Relaxed structures: amorphous SiO2/HfO2 with an oxide layer of 75% P and 25% Mg

Each slab has the added oxide between SiO2 below and HfO2 above. Learned potentials melted, quenched and relaxed it. DFT then relaxed only its middle, for up to 12 steps.

A slab (Hf24Mg2O113P6Si24), relaxed in r2SCAN:
169
Lattice="10.5 0 0 0 10.5 0 0 0 30" pbc="T T F"
O 5.545 3.432 5.425
O 0.218 3.483 5.42
O 7.656 1.917 5.494
O 2.867 2.865 5.458
O 0.972 0.906 5.557
O 0.403 8.743 5.614
O 8.999 10.304 5.613
O 10.279 6.094 5.731
O 8.203 4.44 5.829
Si 1.363 2.436 5.947
Si 7.058 3.302 6.042
O 2.228 7.192 6.143
Si 0.024 10.211 6.135
Si 9.795 4.607 6.181
Si 4.264 2.882 6.304
Si 7.805 0.562 6.358
Si 0.621 7.326 6.354
O 6.435 10.212 6.354
O 4.045 9.175 6.604
O 4.459 1.349 6.833
Si 5.028 10.358 7.137
Si 3.308 7.849 7.152
O 4.31 6.599 7.442
O 1.403 2.57 7.569
O 6.815 3.069 7.613
O 4.238 3.925 7.562
O 10.083 4.404 7.792
O 0.079 10.281 7.772
O 8.265 0.832 7.904
O 0.199 7.421 7.938
O 2.075 5.135 7.974
Si 3.682 5.298 8.195
Si 1.043 3.939 8.368
O 2.537 8.238 8.541
O 5.268 10.115 8.716
Si 9.358 0.05 8.825
Si 6.5 3.264 9.152
Si 1.129 7.79 9.229
O 8.747 9.12 9.28
O 6.417 4.844 9.507
O 5.162 2.467 9.632
O 1.432 3.38 9.801
O 3.811 5.655 9.794
O 9.817 0.951 10.098
O 7.676 2.671 10.085
O 1.155 6.405 10.14
O 4.466 8.224 10.338
Si 5.269 9.612 10.252
O 7.722 6.873 10.358
O 0.787 8.895 10.393
Si 8.064 8.427 10.583
Si 6.86 5.611 10.881
Si 4.217 6.749 10.942
O 6.75 9.334 10.859
O 9.884 4.825 10.979
O 4.59 0.309 11.109
Si 4.81 1.915 11.122
Si 1.94 3.156 11.293
P 0.595 5.547 11.333
O 3.417 2.619 11.556
O 5.555 6.203 11.63
Si 10.011 1.404 11.655
Si 7.502 2.927 11.687
O 9.154 8.424 11.776
O 7.46 4.529 11.929
O 1.798 4.675 11.876
Si 0.123 9.077 11.9
O 0.853 2.224 11.977
O 6.045 2.306 12.104
O 3.12 6.967 12.111
O 8.745 2.138 12.333
O 10.332 0.054 12.473
O 0.515 6.527 12.545
O 1.355 8.765 12.992
Si 1.903 7.229 13.098
O 9.682 8.712 14.532
O 2.164 6.779 14.606
Mg 0.729 9.812 14.905
O 7.217 8.584 15.266
O 4.285 7.746 15.496
P 8.671 8.503 15.632
P 2.835 7.585 15.812
O 0.844 1.003 15.889
O 5.418 4.258 15.899
O 2.056 8.873 15.975
O 8.957 7.106 16.32
O 6.388 1.534 16.482
Mg 5.819 8.24 16.556
O 9.001 9.603 16.708
O 4.62 10.194 16.935
O 9.49 2.32 17.013
O 6.472 6.322 17.037
O 2.633 6.676 17.038
P 5.123 1.179 17.109
O 3.902 2.123 17.107
P 5.894 4.904 17.099
P 0.302 1.544 17.16
O 1.219 2.44 18.034
O 7.105 4.249 17.957
Hf 8.412 6.451 18.106
O 0.05 0.425 18.276
O 4.844 4.886 18.349
O 7.296 8.327 18.329
O 4.771 7.972 18.547
O 9.664 4.804 18.614
Hf 8.575 3.033 18.681
O 9.796 7.861 18.733
Hf 8.797 9.688 18.702
O 5.241 1.071 18.753
O 2.331 4.625 18.757
Hf 3.736 9.774 18.805
O 8.037 1.071 18.943
Hf 3.196 2.831 18.946
Hf 3.268 6.467 18.935
O 2.292 8.458 19.197
O 2.613 0.787 19.467
O 7.193 6.23 19.898
Hf 0.769 1.238 20.123
Hf 0.702 4.635 20.081
Hf 6.157 8.01 20.074
Hf 5.965 4.596 20.167
Hf 0.602 7.913 20.213
Hf 6.513 0.978 20.281
O 7.177 2.984 20.297
O 9.849 2.783 20.364
O 1.88 6.324 20.398
O 7.389 9.663 20.439
O 1.835 2.928 20.544
O 4.548 3.07 20.5
O 4.782 9.762 20.548
O 10.203 9.863 20.535
O 4.674 6.324 20.595
O 9.944 6.279 20.724
O 5.826 1.091 22.25
O 0.577 1.092 22.252
O 0.579 4.592 22.253
O 5.828 4.593 22.252
O 0.578 8.091 22.251
O 5.828 8.091 22.252
O 3.299 1.09 22.446
O 8.55 1.089 22.445
O 3.299 4.588 22.447
O 8.55 4.588 22.447
O 3.3 8.087 22.447
O 8.549 8.088 22.447
Hf 4.413 2.838 22.735
Hf 9.665 2.838 22.735
Hf 4.414 6.338 22.736
Hf 9.664 6.339 22.735
Hf 4.413 9.839 22.734
Hf 9.663 9.839 22.734
Hf 1.827 1.087 23.835
Hf 7.077 1.087 23.835
Hf 1.827 4.587 23.838
Hf 7.078 4.587 23.837
Hf 1.828 8.085 23.837
Hf 7.077 8.086 23.835
O 0.531 2.841 24.209
O 5.782 2.841 24.207
O 0.531 6.342 24.211
O 5.781 6.341 24.211
O 0.532 9.841 24.209
O 5.781 9.842 24.208
O 2.973 2.837 24.261
O 8.223 2.837 24.26
O 2.972 6.335 24.26
O 8.222 6.336 24.259
O 2.973 9.837 24.258
O 8.223 9.837 24.258

A slab (Hf24Mg2O113P6Si24), relaxed in r2SCAN:
169
Lattice="10.5 0 0 0 10.5 0 0 0 30" pbc="T T F"
O 1.528 5.65 5.424
O 10.086 7.745 5.524
O 2.357 2.89 5.625
O 7.409 8.107 5.612
O 4.692 8.739 5.565
O 2.846 0.21 5.673
O 0.362 1.265 5.699
O 3.949 4.829 6.049
O 2.122 8.178 6.044
Si 0.961 7.053 6.106
O 8.904 10.155 6.093
Si 1.901 1.433 6.187
Si 2.369 4.428 6.179
Si 8.849 8.543 6.245
O 8.444 2.309 6.325
O 6.804 4.389 6.338
Si 3.306 9.261 6.271
Si 5.981 8.136 6.375
Si 9.491 1.085 6.545
Si 5.364 5.053 6.819
O 5.612 6.641 6.859
Si 8.04 3.655 7.148
O 9.398 4.539 7.4
O 1.598 4.3 7.635
O 0.579 6.617 7.623
O 6.166 9.104 7.683
O 1.927 1.31 7.82
O 8.875 8.168 7.819
O 3.611 9.394 7.871
O 9.86 1.13 8.132
Si 0.256 5.11 8.138
O 5.057 4.369 8.25
O 7.438 3.297 8.625
Si 4.966 9.235 8.762
Si 0.757 1.27 8.937
Si 6.058 3.752 9.348
Si 8.85 8.072 9.433
O 4.914 7.839 9.591
O 0.394 5.477 9.721
O 0.722 2.666 9.795
O 5.161 10.419 9.821
O 10.394 8.091 9.934
O 8.025 9.358 10.009
O 0.807 0.122 10.12
O 5.29 2.58 10.134
O 2.425 7.429 10.072
O 8.215 6.788 10.252
O 6.296 4.929 10.403
Si 0.918 6.916 10.367
Si 3.861 7.591 10.802
O 2.887 3.143 11.181
Si 1.294 2.941 11.313
Si 4.983 10.28 11.423
Si 4.393 2.675 11.495
O 4.223 6.234 11.584
Si 8.01 9.628 11.615
Si 0.301 0.266 11.681
O 4.056 8.958 11.729
Si 5.536 5.296 11.789
O 9.182 0.217 11.868
Si 8.092 6.699 11.914
O 4.333 1.131 11.998
O 0.929 6.729 11.967
O 0.613 4.138 12.085
O 6.478 10.03 12.116
O 0.929 1.638 12.193
O 5.06 3.86 12.412
O 8.338 8.243 12.381
O 6.66 6.207 12.481
O 9.149 5.72 12.624
O 0.894 9.64 12.742
Si 0.246 5.521 12.793
O 0.823 5.621 14.294
P 0.889 9.645 14.31
Mg 6.136 9.582 14.319
O 5.568 1.044 14.376
O 2.094 8.647 14.628
O 5.846 7.693 14.81
O 10.189 8.799 14.761
O 7.918 9.68 14.868
O 1.049 0.447 14.967
O 0.856 3.231 15.032
O 4.129 9.865 15.244
P 4.733 0.976 15.616
P 0.762 4.631 15.552
O 3.519 1.809 15.799
P 3.084 8.888 15.842
P 8.887 8.991 15.767
O 9.868 4.913 16.144
O 3.71 7.51 16.051
O 8.621 7.52 16.085
P 5.401 7.398 16.219
Mg 1.597 1.967 16.28
O 1.886 5.019 16.497
O 5.61 5.973 16.698
O 5.615 0.705 16.808
O 9.286 9.825 16.948
O 2.381 9.456 17.026
O 5.713 8.487 17.212
Hf 9.179 6.167 17.564
O 1.197 2.818 18.081
O 4.011 3.741 18.509
O 3.881 1.013 18.648
Hf 2.122 4.61 18.634
O 0.397 5.777 18.617
O 7.496 5.869 18.594
O 3.719 6.209 18.627
O 9.494 7.826 18.585
O 7.569 0.916 18.682
Hf 5.479 5.169 18.698
Hf 5.736 10.338 18.697
O 0.463 0.331 18.841
Hf 9.057 9.928 19.113
Hf 2.392 10.173 19.078
O 7.126 9.007 19.371
O 4.247 9.12 19.47
O 9.288 3.217 19.776
O 6.016 3.515 19.905
O 1.866 8.456 19.925
Hf 0.47 2.147 19.966
Hf 4.034 2.369 20.103
Hf 7.628 2.252 20.185
Hf 0.281 7.175 20.195
Hf 7.687 7.293 20.215
Hf 3.66 7.373 20.214
O 2.167 3.38 20.31
O 5.647 6.386 20.44
O 5.675 0.927 20.552
O 2.106 6.039 20.645
O 9.206 0.83 20.676
O 2.286 0.861 20.669
O 9.176 6.012 20.728
O 9.304 8.647 20.729
O 0.444 2.012 22.293
O 3.945 2.011 22.295
O 7.447 2.013 22.294
O 0.447 7.26 22.292
O 3.946 7.261 22.29
O 7.445 7.263 22.292
O 0.45 4.734 22.489
O 3.948 4.734 22.489
O 7.447 4.736 22.488
O 0.452 9.986 22.49
O 3.948 9.984 22.49
O 7.448 9.986 22.489
Hf 2.2 0.599 22.78
Hf 5.698 0.6 22.779
Hf 9.2 0.599 22.777
Hf 2.198 5.849 22.777
Hf 5.698 5.849 22.776
Hf 9.198 5.849 22.775
Hf 0.448 3.263 23.878
Hf 3.948 3.264 23.879
Hf 7.448 3.264 23.878
Hf 0.449 8.513 23.877
Hf 3.948 8.511 23.877
Hf 7.447 8.513 23.877
O 2.196 1.971 24.249
O 5.698 1.971 24.249
O 9.198 1.967 24.25
O 2.2 7.22 24.246
O 5.696 7.22 24.247
O 9.197 7.217 24.247
O 2.198 4.412 24.306
O 5.699 4.411 24.304
O 9.198 4.409 24.3
O 2.199 9.661 24.308
O 5.698 9.661 24.305
O 9.199 9.657 24.3

A slab (Hf24Mg2O113P6Si24), relaxed in r2SCAN:
169
Lattice="10.5 0 0 0 10.5 0 0 0 30" pbc="T T F"
O 2.196 9.582 5.314
O 3.457 1.497 5.453
O 4.907 9.695 5.472
O 2.229 6.995 5.599
O 3.56 4.339 5.696
O 10.252 8.343 5.829
Si 3.481 10.419 5.884
Si 1.383 8.343 6.032
O 7.583 8.795 6.084
Si 3.714 2.834 6.383
Si 2.72 5.62 6.362
Si 6.082 9.27 6.549
O 10.402 2.577 6.594
O 9.355 0.16 6.669
O 1.267 4.969 6.683
Si 9.071 9.065 6.74
O 5.261 2.635 6.903
O 6.335 0.138 7.364
Si 9.438 1.567 7.45
Si 0.986 3.529 7.357
O 5.471 8.047 7.412
O 2.467 2.821 7.48
O 3.37 10.364 7.524
O 7.912 2.169 7.602
O 3.667 6.087 7.609
O 1.453 8.596 7.638
Si 6.341 1.71 7.719
O 9.073 8.654 8.328
Si 4.519 7.212 8.421
Si 2.511 9.425 8.542
O 0.241 3.894 8.731
O 10.253 1.353 8.844
O 9.43 6.233 9.069
O 3.45 8.221 9.132
O 6.044 1.857 9.321
O 5.476 6.466 9.476
Si 9.806 4.785 9.641
Si 9.059 7.703 9.638
O 1.719 10.284 9.661
O 8.36 4.152 10.043
Si 0.5 0.759 10.15
O 7.56 7.949 10.244
Si 6.241 7.124 10.761
O 10.208 7.815 10.786
Si 5.992 2.035 10.915
O 0.263 4.846 10.941
O 9.897 0.017 11.093
O 1.152 1.915 11.128
O 4.564 1.434 11.39
O 6.222 3.575 11.395
Si 7.552 4.493 11.427
O 5.081 7.968 11.495
O 6.939 5.964 11.642
O 7.16 1.335 11.828
O 2.176 7.705 11.82
Si 0.597 7.649 12.148
Si 3.698 8.04 12.434
O 8.759 4.358 12.546
Si 10.339 4.765 12.473
O 3.573 9.679 12.608
Si 9.806 10.259 12.716
Si 4.09 0.682 12.754
Si 1.268 2.008 12.757
O 0.225 6.257 13.01
O 0.05 8.876 13.063
O 2.78 1.607 13.254
O 0.771 3.582 13.253
O 8.283 10.198 13.302
Si 7.094 0.827 13.373
O 0.143 1.009 13.373
O 3.956 7.071 13.618
O 5.488 0.608 13.661
O 7.605 1.725 14.638
O 2.153 8.537 14.852
O 8.886 3.765 15.154
Mg 2.949 6.727 15.165
Mg 0.254 3.97 15.374
P 7.903 2.812 15.743
O 0.792 2.253 15.974
O 1.155 5.712 15.998
P 2.426 9.237 16.111
O 3.805 10.053 16.105
O 6.584 3.423 16.195
O 1.3 10.322 16.322
O 4.223 5.849 16.356
P 1.237 1.262 16.992
O 5.589 0.969 17.098
O 8.42 2.147 17.082
O 9.924 7.326 17.071
O 4.215 3.423 17.245
P 0.253 6.052 17.213
O 2.559 8.246 17.237
O 5.793 8.921 17.246
P 4.918 10.148 17.261
O 9.935 4.777 17.458
P 4.372 4.942 17.504
O 2.599 1.543 17.561
O 0.263 1.137 18.179
Hf 6.19 2.755 18.165
O 5.653 5.012 18.373
O 3.285 5.085 18.641
O 1.049 6.404 18.551
O 4.142 10.06 18.634
Hf 9.579 2.944 18.806
O 7.843 6.779 18.837
O 8.037 9.315 18.922
Hf 2.843 2.999 19.026
O 7.784 3.775 19.023
O 0.934 3.648 19.12
Hf 9.576 7.985 19.066
O 0.83 9.149 19.05
O 4.447 7.357 19.158
Hf 6.341 8.058 19.17
Hf 2.596 8.073 19.32
O 6.668 1.282 19.556
O 4.635 2.386 19.602
O 9.547 1.426 20.243
Hf 0.777 0.204 20.321
O 2.446 1.378 20.284
Hf 7.951 0.147 20.418
Hf 4.405 0.536 20.414
Hf 0.913 5.294 20.418
Hf 7.799 5.353 20.368
Hf 4.495 5.637 20.451
O 9.769 6.608 20.475
O 2.486 6.659 20.696
O 9.602 4.129 20.791
O 6.234 6.752 20.752
O 2.765 9.468 20.81
O 6.057 9.522 20.758
O 2.744 4.127 20.886
O 6.06 4.279 20.934
O 9.659 9.384 20.889
O 0.885 0.087 22.492
O 4.382 0.086 22.492
O 7.884 0.087 22.494
O 0.885 5.339 22.51
O 4.385 5.338 22.512
O 7.887 5.34 22.511
O 0.887 2.816 22.701
O 4.39 2.814 22.701
O 7.889 2.816 22.702
O 0.886 8.061 22.693
O 4.387 8.062 22.695
O 7.886 8.061 22.694
Hf 2.639 3.93 22.997
Hf 6.138 3.93 22.998
Hf 9.637 3.932 22.997
Hf 2.636 9.179 22.977
Hf 6.137 9.178 22.977
Hf 9.637 9.177 22.977
Hf 0.887 1.341 24.08
Hf 4.388 1.34 24.08
Hf 7.888 1.341 24.081
Hf 0.886 6.597 24.09
Hf 4.386 6.598 24.091
Hf 7.886 6.598 24.091
O 2.638 0.053 24.445
O 6.135 0.052 24.444
O 9.639 0.051 24.445
O 2.638 2.491 24.517
O 6.139 2.49 24.519
O 9.638 2.49 24.519
O 2.634 5.306 24.466
O 6.136 5.306 24.465
O 9.635 5.306 24.466
O 2.635 7.747 24.51
O 6.136 7.748 24.512
O 9.636 7.747 24.512

A slab (Hf24Mg2O113P6Si24), relaxed in r2SCAN:
169
Lattice="10.5 0 0 0 10.5 0 0 0 30" pbc="T T F"
O 2.8 1.732 5.269
O 3.78 4.45 5.362
O 2.109 9.531 5.502
O 5.702 6.305 5.617
O 2.849 6.98 5.694
Si 4.111 5.93 6.013
Si 3.501 2.99 6.051
O 8.087 7.658 6.088
Si 2.239 0.499 6.2
Si 1.842 8.138 6.343
O 0.204 7.961 6.4
O 4.866 2.257 6.542
O 8.111 5.045 6.49
Si 7.133 6.383 6.489
O 0.777 1.049 6.627
O 9.102 10.183 6.605
O 8.94 2.442 6.915
Si 9.228 8.556 6.857
Si 9.775 1.052 7.214
O 2.535 3.349 7.316
O 3.264 0.193 7.481
Si 8.142 3.76 7.515
O 4.159 5.885 7.637
O 6.579 3.515 7.793
O 2.259 8.384 7.912
Si 5.511 2.351 8.016
O 6.653 6.576 8.032
O 4.837 8.443 8.046
O 8.918 8.432 8.448
Si 3.508 9.333 8.375
Si 5.133 6.892 8.48
O 6.283 1.079 8.662
O 9.939 0.973 8.834
Si 2.794 3.078 8.885
O 8.663 4.085 9.026
O 4.367 2.756 9.085
O 1.913 1.752 9.272
O 0.912 9.645 9.726
Si 0.72 0.777 9.79
O 2.43 4.292 9.866
Si 8.39 8.831 9.942
O 3.528 9.797 9.905
O 4.911 6.493 10.025
O 8.018 10.371 10.003
Si 7.006 1.067 10.212
O 0.431 6.695 10.43
O 7.004 8.087 10.421
Si 8.165 3.964 10.529
O 7.794 2.4 10.648
Si 0.606 8.32 10.683
O 6.784 4.752 10.874
O 9.549 8.632 11.059
O 9.483 4.506 11.277
Si 5.465 5.58 11.27
O 0.553 1.191 11.353
Si 3.22 9.378 11.446
Si 2.712 4.222 11.476
O 6.213 0.75 11.629
Si 0.077 5.646 11.648
O 1.986 8.325 11.556
O 4.198 4.765 11.81
Si 6.143 8.19 11.804
O 4.636 8.772 11.886
O 2.701 2.691 11.957
O 1.48 4.997 12.155
O 2.763 0.128 12.374
Si 1.781 1.452 12.409
O 5.926 6.685 12.398
O 7 9.072 12.84
O 9.943 6.441 12.91
Si 6.598 0.131 13.101
O 1.248 1.599 13.908
O 5.294 0.266 14.039
O 7.802 0.739 14.01
O 9.416 4.233 13.988
P 9.256 5.723 14.176
O 7.869 6.261 14.257
O 9.949 10.039 14.338
Mg 6.146 6.9 14.642
O 1.465 8.287 14.564
Mg 0.057 2.986 14.883
O 5.297 5.198 14.895
P 8.947 0.402 15.049
Hf 1.605 10.17 14.978
O 10.053 6.154 15.396
O 5.739 8.672 15.37
P 5.034 10.004 15.428
O 3.533 9.869 15.456
O 9.406 1.68 15.642
O 3.259 4.576 16.144
O 3.118 2.01 16.205
Hf 0.472 7.758 16.177
O 8.296 10.062 16.244
P 4.862 4.794 16.27
O 1.058 3.515 16.436
O 5.503 0.445 16.539
O 0.856 9.697 16.635
P 2.495 3.311 16.73
O 5.397 3.489 16.827
O 5.084 6.001 17.212
O 1.548 6.792 17.386
O 8.915 7.927 17.373
P 8.554 9.411 17.683
Hf 4.526 1.746 17.831
O 2.936 3.213 18.217
O 7.222 9.582 18.395
O 9.67 10.033 18.502
O 3.547 0.336 18.711
O 6.96 4.96 18.857
O 10.291 5.004 18.899
Hf 8.617 6.172 19.196
Hf 5.248 6.306 19.245
O 3.301 5.602 19.271
Hf 1.401 6.451 19.292
O 5.12 2.704 19.64
O 4.741 8.179 19.735
O 1.849 8.293 19.836
O 7.084 7.305 19.903
O 10.015 7.449 19.913
O 8.561 2.647 20.153
Hf 3.332 9.637 20.233
O 1.536 2.713 20.342
Hf 3.17 3.833 20.317
Hf 6.855 3.632 20.368
Hf 10.299 3.634 20.434
Hf 6.697 9.215 20.382
Hf 10.431 9.369 20.35
O 1.503 5.141 20.924
O 5.182 5.058 20.875
O 8.577 5.121 20.906
O 8.529 10.024 20.888
O 5.169 10.422 20.914
O 1.518 10.481 20.911
O 3.321 3.893 22.515
O 6.821 3.892 22.517
O 10.32 3.894 22.518
O 3.321 9.142 22.515
O 6.821 9.143 22.516
O 10.32 9.144 22.515
O 3.321 1.169 22.711
O 6.822 1.17 22.713
O 10.321 1.17 22.712
O 3.321 6.42 22.713
O 6.822 6.419 22.712
O 10.322 6.421 22.709
Hf 1.57 0.057 22.997
Hf 5.071 0.057 23
Hf 8.57 0.058 23
Hf 1.571 5.307 23
Hf 5.071 5.307 23
Hf 8.572 5.307 23
Hf 3.321 2.643 24.099
Hf 6.821 2.644 24.101
Hf 10.322 2.643 24.101
Hf 3.322 7.893 24.1
Hf 6.823 7.892 24.099
Hf 10.322 7.892 24.098
O 1.57 1.496 24.523
O 5.071 1.497 24.524
O 8.572 1.498 24.525
O 1.574 3.938 24.472
O 5.067 3.938 24.473
O 8.568 3.939 24.475
O 1.57 6.747 24.525
O 5.072 6.747 24.525
O 8.574 6.746 24.525
O 1.569 9.188 24.471
O 5.071 9.187 24.473
O 8.57 9.187 24.473

A slab (Hf24Mg2O113P6Si24), relaxed in r2SCAN:
169
Lattice="10.5 0 0 0 10.5 0 0 0 30" pbc="T T F"
O 2.996 5.014 5.16
O 5.246 6.572 5.501
O 5.366 3.873 5.561
Si 4.455 5.193 5.863
O 0.257 4.085 6.125
O 7.318 8.254 6.096
Si 1.819 4.564 6.228
O 7.016 1.911 6.3
O 10.146 8.079 6.45
Si 5.887 7.631 6.586
O 3.101 0.407 6.682
O 2.465 3.141 6.749
Si 5.922 2.995 6.821
O 4.772 8.794 6.839
O 1.563 6.036 6.891
Si 8.675 8.676 6.934
O 8.685 10.321 6.982
Si 8.118 1.306 7.334
Si 0.922 7.451 7.33
O 2.119 8.527 7.268
Si 3.167 1.871 7.43
O 9.255 2.443 7.445
Si 3.418 9.474 7.415
O 4.248 5.209 7.521
O 4.739 2.2 7.578
Si 10.026 3.853 7.578
O 6.521 4.073 7.912
O 9.201 5.213 7.979
O 6.17 6.789 7.959
Si 5.619 5.339 8.432
O 8.483 7.932 8.359
O 7.323 1.287 8.749
O 0.644 3.569 8.732
O 0.328 7.123 8.824
O 2.486 1.594 8.885
Si 9.276 6.598 8.878
O 3.622 9.763 9.017
Si 3.43 0.609 9.865
O 5.32 5.067 9.991
O 4.992 0.88 10.124
Si 6.55 1.223 10.187
Si 0.665 3.423 10.346
O 8.995 6.682 10.44
O 0.472 1.852 10.602
O 6.414 2.663 10.886
O 1.958 4.17 11.002
O 7.361 0.126 11.12
O 7.598 4.766 11.102
O 2.192 8.045 11.106
O 9.974 4.146 11.161
Si 6.098 4.212 11.152
O 2.682 0.576 11.28
O 6.677 7.249 11.624
Si 1.135 0.869 11.688
O 0.327 10.004 11.727
Si 8.286 6.972 11.815
O 4.516 8.187 12.067
Si 8.759 4.375 12.181
P 3.057 7.569 12.228
O 3.258 6.027 12.282
O 8.766 8.509 12.31
Si 1.85 5.08 12.37
O 0.744 6.239 12.488
Si 7.848 9.955 12.511
O 5.489 4.553 12.59
Hf 0.565 8.285 12.658
P 5.852 7.87 12.78
O 8.711 5.877 12.923
O 1.028 1.662 13.096
O 8.518 3.103 13.09
O 6.49 9.196 13.178
O 8.446 0.508 13.534
O 2.469 8.132 13.508
O 1.717 4.02 13.598
O 5.75 6.883 13.904
O 3.243 2.07 14.097
Si 5.612 5.151 14.114
O 6.349 1.891 14.163
Si 7.958 1.997 14.192
P 1.808 2.522 14.167
O 0.118 9.034 14.412
O 4.095 5.069 14.679
O 6.774 4.585 14.974
O 4.508 10.216 15.196
O 1.036 2.425 15.431
Hf 4.872 1.651 15.462
O 8.557 2.307 15.64
O 2.001 9.958 15.825
P 0.637 9.225 15.858
P 3.834 4.755 16.23
O 3.794 3.247 16.287
O 3.402 7.863 16.258
Si 3.577 9.442 16.268
O 0.682 7.855 16.509
Mg 7.201 3.596 16.648
O 2.451 5.286 16.583
O 10.183 10.123 16.626
Mg 10.141 1.644 16.672
O 4.992 5.487 16.897
O 5.927 2.099 17.054
Hf 2.181 6.999 17.649
O 4.034 10.013 17.694
O 0.388 1.393 18.534
O 6.857 4.227 18.524
O 8.573 0.277 18.699
O 9.557 3.53 18.701
O 6.445 7.571 18.721
O 9.14 7.827 18.664
O 4.196 4.118 18.823
O 3.91 7.4 18.751
Hf 10.091 9.457 18.873
Hf 5.43 5.837 18.99
Hf 5.532 2.522 19.146
O 1.492 8.509 19.093
Hf 5.23 9.176 19.177
O 5.872 0.569 19.34
O 1.957 5.889 19.43
P 10.489 2.543 19.455
O 1.257 3.188 19.975
Hf 8.172 4.247 20.262
Hf 8.019 7.509 20.28
Hf 7.69 0.479 20.403
Hf 2.95 4.147 20.358
Hf 2.719 7.553 20.444
O 7.053 2.502 20.46
O 6.836 5.769 20.484
O 6.827 9.161 20.626
O 9.619 2.17 20.701
O 4.214 2.553 20.741
O 4.05 9.074 20.747
O 9.351 5.817 20.796
O 4.133 5.875 20.809
O 9.463 9.377 20.779
O 8.251 7.574 22.447
O 2.987 0.586 22.461
O 8.238 0.586 22.451
O 2.988 4.064 22.46
O 8.238 4.063 22.452
O 3 7.574 22.456
O 0.278 7.573 22.647
O 5.527 7.574 22.644
O 0.268 0.576 22.657
O 5.516 0.576 22.656
O 0.268 4.069 22.657
O 5.517 4.07 22.656
Hf 4.399 2.323 22.947
Hf 9.651 2.322 22.94
Hf 4.412 5.822 22.938
Hf 9.664 5.821 22.934
Hf 4.411 9.324 22.94
Hf 9.664 9.323 22.932
Hf 1.741 0.574 24.048
Hf 6.995 0.575 24.039
Hf 1.743 4.069 24.047
Hf 6.995 4.069 24.04
Hf 1.749 7.572 24.041
Hf 7.001 7.572 24.032
O 3.037 2.325 24.429
O 8.288 2.324 24.42
O 3.046 5.822 24.411
O 8.296 5.821 24.402
O 3.045 9.325 24.412
O 8.296 9.326 24.401
O 0.594 2.322 24.47
O 5.846 2.324 24.469
O 0.605 5.826 24.465
O 5.856 5.827 24.46
O 0.604 9.319 24.463
O 5.857 9.321 24.462
